Relaxed structures from a DFT study of In on Si's site at the 30° Shockley partial in Si (Fd-3m)

They can include metastable forms and reference structures, such as a clean host or a free molecule. Learned potentials proposed many of the starting structures, and made any amorphous part.

The defect in the dipole's cell (InSi575, charge -1), relaxed in r2SCAN:
576
Lattice="20.5541 -18.8822 0.9265 19.5229 18.8822 -0.7957 0 0 15.3992" pbc="T T T"
Si 11.993 9.023 -0.318
Si 27.567 9.824 -0.265
Si 16.499 5.888 -0.151
Si 25.381 6.673 -0.178
Si 25.361 9.021 -0.185
Si 14.232 9.81 -0.2
Si 14.259 12.178 -0.176
Si 16.55 3.531 -0.087
Si 23.226 3.53 -0.076
Si 23.171 5.883 -0.127
Si 18.724 6.668 -0.124
Si 18.705 9.024 -0.137
Si 20.929 9.807 -0.133
Si 20.939 12.164 -0.103
Si 23.159 12.949 -0.13
Si 16.501 12.955 -0.111
Si 23.197 15.305 -0.064
Si 21.018 2.74 -0.05
Si 16.566 15.315 -0.036
Si 18.807 16.104 -0.013
Si 12.38 -0.413 0.139
Si 14.551 0.386 0.065
Si 21.118 0.385 0.056
Si 25.764 -2.746 0.245
Si 12.422 -2.78 0.265
Si 28.086 -6.699 0.402
Si 10.288 -6.037 0.435
Si 10.284 -3.729 0.436
In 30.351 -3.414 0.385
Si 30.328 -5.973 0.509
Si 8.048 -6.727 0.556
Si 5.88 -2.774 0.672
Si 5.953 -0.393 0.85
Si 32.76 -2.667 0.875
Si 3.789 0.408 0.943
Si 39.553 -0.409 1.071
Si 37.362 0.395 1.124
Si 4.064 2.763 1.163
Si 6.332 3.528 1.244
Si 32.875 -0.349 1.312
Si 6.376 5.892 1.318
Si 33.116 3.605 1.436
Si 33.133 5.944 1.48
Si 8.626 6.645 1.519
Si 28.7 6.716 1.608
Si 28.688 9.054 1.631
Si 10.887 9.814 1.598
Si 9.186 -0.626 1.716
Si 10.95 2.692 1.679
Si 30.907 2.861 1.654
Si 13.137 5.875 1.68
Si 26.503 5.899 1.734
Si 15.356 9.03 1.739
Si 24.252 9.8 1.75
Si 24.349 2.745 1.848
Si 13.174 3.513 1.76
Si 26.546 3.548 1.784
Si 19.841 5.881 1.809
Si 15.367 6.667 1.759
Si 22.059 6.664 1.799
Si 22.037 9.017 1.788
Si 17.589 9.81 1.785
Si 24.254 12.149 1.776
Si 17.608 12.17 1.816
Si 19.838 12.953 1.832
Si 24.478 0.39 1.933
Si 17.679 2.743 1.86
Si 19.896 3.526 1.864
Si 19.894 15.311 1.906
Si 22.117 16.107 1.886
Si 15.597 -0.403 2.039
Si 22.272 -0.4 1.972
Si 28.817 -0.364 1.964
Si 11.246 0.366 2.035
Si 17.801 0.39 2
Si 17.964 -16.116 2.098
Si 20.189 -15.32 2.08
Si 20.175 -3.535 2.108
Si 15.724 -2.756 2.125
Si 22.391 -2.754 2.113
Si 20.24 -12.963 2.151
Si 15.822 -12.159 2.205
Si 22.469 -12.178 2.167
Si 15.823 -9.81 2.229
Si 22.488 -9.818 2.196
Si 18.038 -9.027 2.192
Si 24.72 -9.039 2.241
Si 18.017 -6.674 2.178
Si 24.716 -6.674 2.22
Si 13.571 -5.908 2.241
Si 20.234 -5.89 2.167
Si 13.527 -3.555 2.19
Si 26.883 -3.515 2.239
Si 11.387 -9.067 2.348
Si 26.948 -5.884 2.293
Si 9.17 -2.885 2.327
Si 30.9 0.598 2.261
Si 29.202 -9.857 2.401
Si 11.375 -6.729 2.37
Si 29.059 -2.659 2.407
Si 31.455 -6.7 2.47
Si 6.943 -5.957 2.5
Si 6.963 -3.619 2.546
Si 33.7 -5.907 2.666
Si 7.257 0.365 2.698
Si 33.804 -3.54 2.767
Si 36.052 -2.779 2.849
Si 2.719 -0.406 2.862
Si 0.528 0.398 2.916
Si 36.303 -0.417 3.052
Si 34.15 0.413 3.152
Si 7.478 2.705 3.151
Si 34.208 2.783 3.319
Si 32.028 6.716 3.425
Si 9.748 3.43 3.536
Si 29.79 3.716 3.541
Si 9.754 5.821 3.478
Si 29.788 6.024 3.543
Si 12 9.008 3.543
Si 11.993 6.633 3.586
Si 27.582 9.809 3.583
Si 14.318 2.733 3.727
Si 27.641 2.793 3.722
Si 16.494 5.883 3.7
Si 23.181 5.883 3.72
Si 18.72 6.665 3.726
Si 25.391 6.677 3.669
Si 18.705 9.023 3.712
Si 25.367 9.026 3.663
Si 14.233 9.811 3.655
Si 20.93 9.808 3.716
Si 14.253 12.182 3.678
Si 20.946 12.165 3.745
Si 16.499 12.952 3.748
Si 23.168 12.952 3.717
Si 27.687 0.436 3.839
Si 21.026 2.742 3.798
Si 16.543 3.525 3.765
Si 23.233 3.529 3.771
Si 16.579 15.311 3.839
Si 23.219 15.31 3.782
Si 18.955 -0.397 3.916
Si 25.523 -0.396 3.908
Si 14.438 0.383 3.946
Si 21.159 0.389 3.894
Si 18.81 16.105 3.854
Si 21.276 -16.115 3.998
Si 16.891 -15.306 4.049
Si 23.518 -15.321 4.022
Si 16.847 -3.542 4.049
Si 19.053 -2.751 4.023
Si 12.226 -0.431 4.045
Si 16.922 -12.953 4.113
Si 23.577 -12.961 4.095
Si 19.14 -12.169 4.086
Si 19.147 -9.814 4.114
Si 21.37 -9.032 4.117
Si 21.351 -6.676 4.102
Si 16.903 -5.894 4.103
Si 23.575 -5.896 4.128
Si 23.5 -3.538 4.073
Si 12.415 -2.777 4.121
Si 25.712 -2.749 4.107
Si 25.819 -12.185 4.16
Si 12.509 -9.836 4.244
Si 25.846 -9.817 4.18
Si 14.713 -9.03 4.164
Si 14.693 -6.682 4.155
Si 28.095 -6.655 4.246
Si 28.087 -9.037 4.296
Si 10.245 -5.917 4.292
Si 30.335 -5.834 4.339
Si 10.225 -3.556 4.298
Si 30.334 -3.439 4.3
Si 8.046 -6.727 4.407
Si 5.921 -2.792 4.514
Si 6.134 -0.43 4.637
Si 32.633 -2.73 4.657
Si 3.927 0.392 4.747
Si 30.938 0.608 4.714
Si 32.993 -0.399 5.03
Si 39.502 -0.407 4.966
Si 37.311 0.397 5.032
Si 4.085 2.757 5.003
Si 6.347 3.521 5.077
Si 6.387 5.89 5.159
Si 33.131 3.618 5.261
Si 33.138 5.953 5.328
Si 30.932 2.861 5.37
Si 8.633 6.648 5.362
Si 10.878 9.843 5.428
Si 10.923 2.678 5.545
Si 13.13 5.859 5.538
Si 28.696 6.723 5.505
Si 28.687 9.059 5.504
Si 13.161 3.493 5.618
Si 26.533 3.565 5.643
Si 26.494 5.912 5.597
Si 15.362 6.658 5.61
Si 22.06 6.665 5.644
Si 15.357 9.022 5.589
Si 22.037 9.017 5.635
Si 17.591 9.803 5.636
Si 24.251 9.801 5.598
Si 24.25 12.148 5.629
Si 28.982 -0.358 5.678
Si 17.683 2.744 5.706
Si 24.341 2.748 5.707
Si 19.898 3.528 5.71
Si 19.843 5.882 5.656
Si 17.613 12.163 5.665
Si 19.844 12.951 5.68
Si 22.134 16.108 5.73
Si 15.631 -0.405 5.842
Si 17.825 0.391 5.819
Si 24.44 0.393 5.827
Si 19.91 15.308 5.755
Si 20.185 -15.317 5.939
Si 22.243 -0.4 5.852
Si 17.958 -16.115 5.96
Si 20.238 -12.96 6.005
Si 22.467 -12.172 6.02
Si 22.489 -9.812 6.046
Si 18.038 -9.026 6.044
Si 18.013 -6.674 6.032
Si 20.229 -5.891 6.02
Si 13.531 -3.559 6.038
Si 20.161 -3.537 5.967
Si 15.727 -2.758 5.965
Si 22.372 -2.753 5.974
Si 11.09 0.346 5.986
Si 15.826 -12.155 6.051
Si 15.823 -9.807 6.08
Si 24.723 -9.03 6.093
Si 24.716 -6.666 6.068
Si 13.575 -5.911 6.084
Si 26.952 -5.875 6.142
Si 26.915 -3.506 6.055
Si 29.158 -2.691 6.142
Si 29.204 -9.85 6.249
Si 11.388 -9.069 6.173
Si 11.379 -6.733 6.171
Si 31.444 -6.653 6.312
Si 9.146 -2.874 6.305
Si 6.937 -5.959 6.354
Si 6.947 -3.623 6.424
Si 33.691 -5.895 6.522
Si 33.729 -3.524 6.607
Si 35.998 -2.766 6.682
Si 2.784 -0.404 6.661
Si 0.592 0.399 6.729
Si 7.093 0.395 6.651
Si 36.156 -0.401 6.939
Si 9.143 -0.622 6.961
Si 33.946 0.419 7.049
Si 7.449 2.725 7.021
Si 34.158 2.781 7.169
Si 9.747 5.83 7.33
Si 32.028 6.718 7.274
Si 9.734 3.442 7.391
Si 29.849 3.546 7.375
Si 29.829 5.906 7.385
Si 11.986 6.648 7.428
Si 11.992 9.031 7.381
Si 27.566 9.826 7.434
Si 16.501 5.886 7.549
Si 25.375 6.685 7.522
Si 25.358 9.03 7.515
Si 14.232 9.813 7.5
Si 14.255 12.182 7.524
Si 27.85 0.422 7.62
Si 14.334 2.727 7.572
Si 21.014 2.742 7.649
Si 27.656 2.77 7.551
Si 16.551 3.53 7.613
Si 23.221 3.534 7.622
Si 23.169 5.886 7.572
Si 18.726 6.666 7.576
Si 18.708 9.022 7.563
Si 20.932 9.805 7.566
Si 20.943 12.161 7.597
Si 23.162 12.949 7.57
Si 16.5 12.954 7.589
Si 23.206 15.305 7.636
Si 25.635 -0.393 7.723
Si 16.56 15.314 7.665
Si 18.805 16.106 7.688
Si 21.292 -16.114 7.842
Si 12.38 -0.415 7.838
Si 18.908 -0.398 7.777
Si 14.553 0.382 7.765
Si 21.111 0.389 7.754
Si 16.862 -15.319 7.902
Si 23.532 -15.321 7.863
Si 23.584 -12.962 7.939
Si 19.131 -12.174 7.937
Si 16.83 -3.54 7.902
Si 23.526 -3.533 7.907
Si 19.032 -2.752 7.875
Si 25.754 -2.745 7.943
Si 16.909 -12.961 7.964
Si 25.826 -12.19 8.005
Si 19.146 -9.817 7.964
Si 25.848 -9.82 8.028
Si 14.706 -9.035 8.015
Si 21.37 -9.032 7.968
Si 14.681 -6.686 8.008
Si 21.355 -6.674 7.95
Si 16.891 -5.894 7.956
Si 23.581 -5.892 7.977
Si 12.422 -2.781 7.964
Si 12.492 -9.819 8.095
Si 28.087 -9.037 8.147
Si 28.089 -6.655 8.099
Si 10.289 -6.036 8.134
Si 10.285 -3.728 8.135
Si 30.325 -3.439 8.133
Si 30.327 -5.833 8.203
Si 8.049 -6.726 8.255
Si 5.887 -2.773 8.371
Si 32.598 -2.718 8.538
Si 5.956 -0.392 8.55
Si 3.793 0.411 8.643
Si 39.553 -0.408 8.771
Si 37.36 0.395 8.826
Si 4.067 2.766 8.863
Si 6.335 3.532 8.943
Si 32.821 -0.376 8.988
Si 6.378 5.896 9.018
Si 33.114 3.607 9.135
Si 33.132 5.946 9.18
Si 8.628 6.649 9.217
Si 30.904 2.876 9.348
Si 28.698 6.72 9.306
Si 28.687 9.057 9.33
Si 10.878 9.841 9.28
Si 9.187 -0.626 9.416
Si 10.951 2.691 9.378
Si 13.14 5.867 9.373
Si 26.498 5.909 9.429
Si 15.357 9.031 9.438
Si 24.344 2.748 9.544
Si 13.177 3.507 9.456
Si 26.538 3.561 9.472
Si 19.841 5.881 9.511
Si 15.368 6.668 9.457
Si 22.058 6.665 9.5
Si 22.037 9.017 9.489
Si 17.59 9.809 9.483
Si 24.252 9.803 9.452
Si 17.608 12.168 9.515
Si 24.255 12.15 9.477
Si 19.839 12.953 9.53
Si 28.825 -0.374 9.63
Si 24.469 0.393 9.626
Si 17.679 2.743 9.561
Si 19.895 3.526 9.566
Si 19.902 15.31 9.597
Si 22.124 16.107 9.581
Si 15.596 -0.404 9.74
Si 22.264 -0.399 9.667
Si 11.247 0.365 9.735
Si 17.8 0.39 9.701
Si 17.964 -16.117 9.799
Si 20.19 -15.32 9.78
Si 20.164 -3.537 9.803
Si 15.722 -2.757 9.828
Si 22.376 -2.753 9.803
Si 20.24 -12.962 9.851
Si 15.821 -12.159 9.905
Si 22.47 -12.177 9.867
Si 15.821 -9.81 9.929
Si 22.488 -9.818 9.895
Si 18.037 -9.028 9.891
Si 24.72 -9.038 9.942
Si 18.014 -6.675 9.877
Si 24.71 -6.675 9.919
Si 13.57 -5.908 9.942
Si 20.23 -5.891 9.867
Si 13.525 -3.555 9.892
Si 26.898 -3.521 9.91
Si 11.387 -9.064 10.048
Si 26.941 -5.886 9.998
Si 9.173 -2.885 10.028
Si 29.129 -2.706 9.975
Si 30.887 0.617 9.959
Si 29.202 -9.849 10.101
Si 11.375 -6.727 10.071
Si 31.446 -6.654 10.171
Si 6.944 -5.957 10.2
Si 6.965 -3.618 10.248
Si 33.697 -5.902 10.369
Si 7.259 0.365 10.398
Si 33.738 -3.535 10.455
Si 36.013 -2.775 10.524
Si 2.72 -0.406 10.559
Si 0.53 0.399 10.614
Si 36.286 -0.419 10.745
Si 34.118 0.378 10.844
Si 7.478 2.705 10.85
Si 34.196 2.761 11.011
Si 32.026 6.717 11.123
Si 9.748 3.431 11.234
Si 29.789 3.719 11.239
Si 9.754 5.821 11.175
Si 29.786 6.027 11.241
Si 12.001 9.005 11.22
Si 11.995 6.632 11.268
Si 27.582 9.809 11.285
Si 14.318 2.732 11.426
Si 27.638 2.794 11.393
Si 16.494 5.883 11.399
Si 23.181 5.883 11.421
Si 18.72 6.666 11.427
Si 25.391 6.676 11.37
Si 18.705 9.024 11.412
Si 25.367 9.025 11.365
Si 14.231 9.815 11.351
Si 20.929 9.808 11.416
Si 14.249 12.188 11.385
Si 20.946 12.165 11.444
Si 16.497 12.954 11.442
Si 23.168 12.952 11.417
Si 27.67 0.439 11.501
Si 21.026 2.742 11.498
Si 16.543 3.525 11.465
Si 23.234 3.529 11.471
Si 16.576 15.314 11.509
Si 23.219 15.31 11.481
Si 18.808 16.105 11.533
Si 18.955 -0.397 11.616
Si 25.511 -0.395 11.597
Si 14.439 0.383 11.647
Si 21.159 0.388 11.594
Si 21.277 -16.115 11.697
Si 16.88 -15.317 11.747
Si 23.519 -15.321 11.722
Si 23.497 -3.541 11.745
Si 19.054 -2.751 11.724
Si 12.226 -0.431 11.746
Si 16.916 -12.96 11.812
Si 23.576 -12.962 11.795
Si 19.135 -12.174 11.785
Si 19.145 -9.817 11.813
Si 21.368 -9.035 11.816
Si 21.35 -6.678 11.8
Si 16.903 -5.894 11.804
Si 23.574 -5.898 11.828
Si 16.847 -3.542 11.751
Si 12.415 -2.777 11.823
Si 25.705 -2.748 11.78
Si 25.818 -12.186 11.86
Si 12.508 -9.835 11.944
Si 25.845 -9.819 11.881
Si 14.713 -9.03 11.864
Si 14.693 -6.682 11.855
Si 28.086 -9.038 11.999
Si 28.093 -6.657 11.951
Si 10.245 -5.916 11.993
Si 10.226 -3.556 12
Si 30.322 -3.439 11.954
Si 8.046 -6.727 12.108
Si 30.329 -5.834 12.061
Si 5.922 -2.792 12.214
Si 6.134 -0.43 12.336
Si 32.616 -2.738 12.382
Si 3.926 0.39 12.445
Si 30.922 0.613 12.412
Si 32.971 -0.405 12.742
Si 39.496 -0.409 12.657
Si 37.303 0.394 12.726
Si 4.083 2.754 12.702
Si 6.346 3.518 12.776
Si 6.385 5.885 12.858
Si 33.129 3.615 12.955
Si 33.138 5.95 13.024
Si 30.928 2.864 13.07
Si 8.631 6.644 13.06
Si 10.89 9.814 13.108
Si 10.922 2.679 13.244
Si 13.128 5.864 13.232
Si 28.697 6.72 13.207
Si 28.687 9.056 13.205
Si 28.936 -0.322 13.337
Si 13.159 3.497 13.314
Si 26.541 3.548 13.336
Si 26.498 5.9 13.293
Si 15.36 6.66 13.308
Si 22.061 6.664 13.345
Si 15.354 9.024 13.286
Si 22.036 9.016 13.336
Si 17.588 9.806 13.334
Si 24.251 9.799 13.299
Si 24.249 12.146 13.33
Si 17.684 2.744 13.407
Si 24.344 2.745 13.406
Si 19.9 3.527 13.412
Si 19.844 5.882 13.356
Si 17.611 12.166 13.362
Si 19.841 12.952 13.377
Si 19.9 15.31 13.445
Si 22.127 16.107 13.425
Si 15.632 -0.403 13.544
Si 22.247 -0.402 13.55
Si 17.827 0.391 13.521
Si 24.443 0.391 13.527
Si 20.182 -15.319 13.636
Si 17.955 -16.118 13.656
Si 20.235 -12.962 13.703
Si 22.464 -12.175 13.719
Si 22.487 -9.815 13.745
Si 18.039 -9.026 13.743
Si 18.015 -6.674 13.732
Si 20.231 -5.891 13.72
Si 13.533 -3.558 13.74
Si 20.174 -3.537 13.662
Si 26.876 -3.503 13.72
Si 15.729 -2.757 13.667
Si 22.389 -2.755 13.666
Si 29.059 -2.627 13.704
Si 11.089 0.347 13.686
Si 15.825 -12.156 13.75
Si 15.823 -9.808 13.779
Si 24.72 -9.034 13.794
Si 24.721 -6.668 13.769
Si 13.576 -5.911 13.784
Si 26.955 -5.875 13.847
Si 29.204 -9.857 13.95
Si 11.388 -9.07 13.874
Si 11.379 -6.733 13.872
Si 31.451 -6.7 14.014
Si 9.144 -2.875 14.006
Si 6.936 -5.96 14.055
Si 6.945 -3.623 14.125
Si 33.686 -5.891 14.23
Si 33.773 -3.515 14.317
Si 36.028 -2.769 14.359
Si 2.78 -0.405 14.358
Si 0.586 0.395 14.424
Si 7.092 0.393 14.351
Si 36.157 -0.404 14.635
Si 9.142 -0.622 14.661
Si 33.95 0.428 14.748
Si 7.448 2.723 14.721
Si 34.161 2.787 14.864
Si 9.746 5.829 15.03
Si 32.029 6.714 14.973
Si 9.733 3.441 15.091
Si 29.851 3.539 15.081
Si 29.831 5.901 15.086
Si 11.986 6.646 15.128
Si 27.851 0.414 15.329
Si 14.332 2.733 15.272
Si 27.659 2.76 15.255
Si 25.636 -0.396 15.425
Si 21.287 -16.12 15.54
Si 18.914 -0.399 15.477
Si 16.863 -15.316 15.6
Si 23.525 -15.33 15.562
Si 23.575 -12.973 15.638
Si 19.132 -12.173 15.637
Si 16.839 -3.539 15.602
Si 23.536 -3.532 15.609
Si 19.045 -2.752 15.575
Si 16.91 -12.959 15.663
Si 25.815 -12.207 15.703
Si 19.148 -9.816 15.663
Si 25.834 -9.845 15.727
Si 14.707 -9.035 15.714
Si 21.371 -9.031 15.667
Si 14.683 -6.686 15.707
Si 21.358 -6.673 15.65
Si 16.893 -5.893 15.655
Si 23.585 -5.891 15.677
Si 12.493 -9.822 15.794
Si 28.063 -9.065 15.846
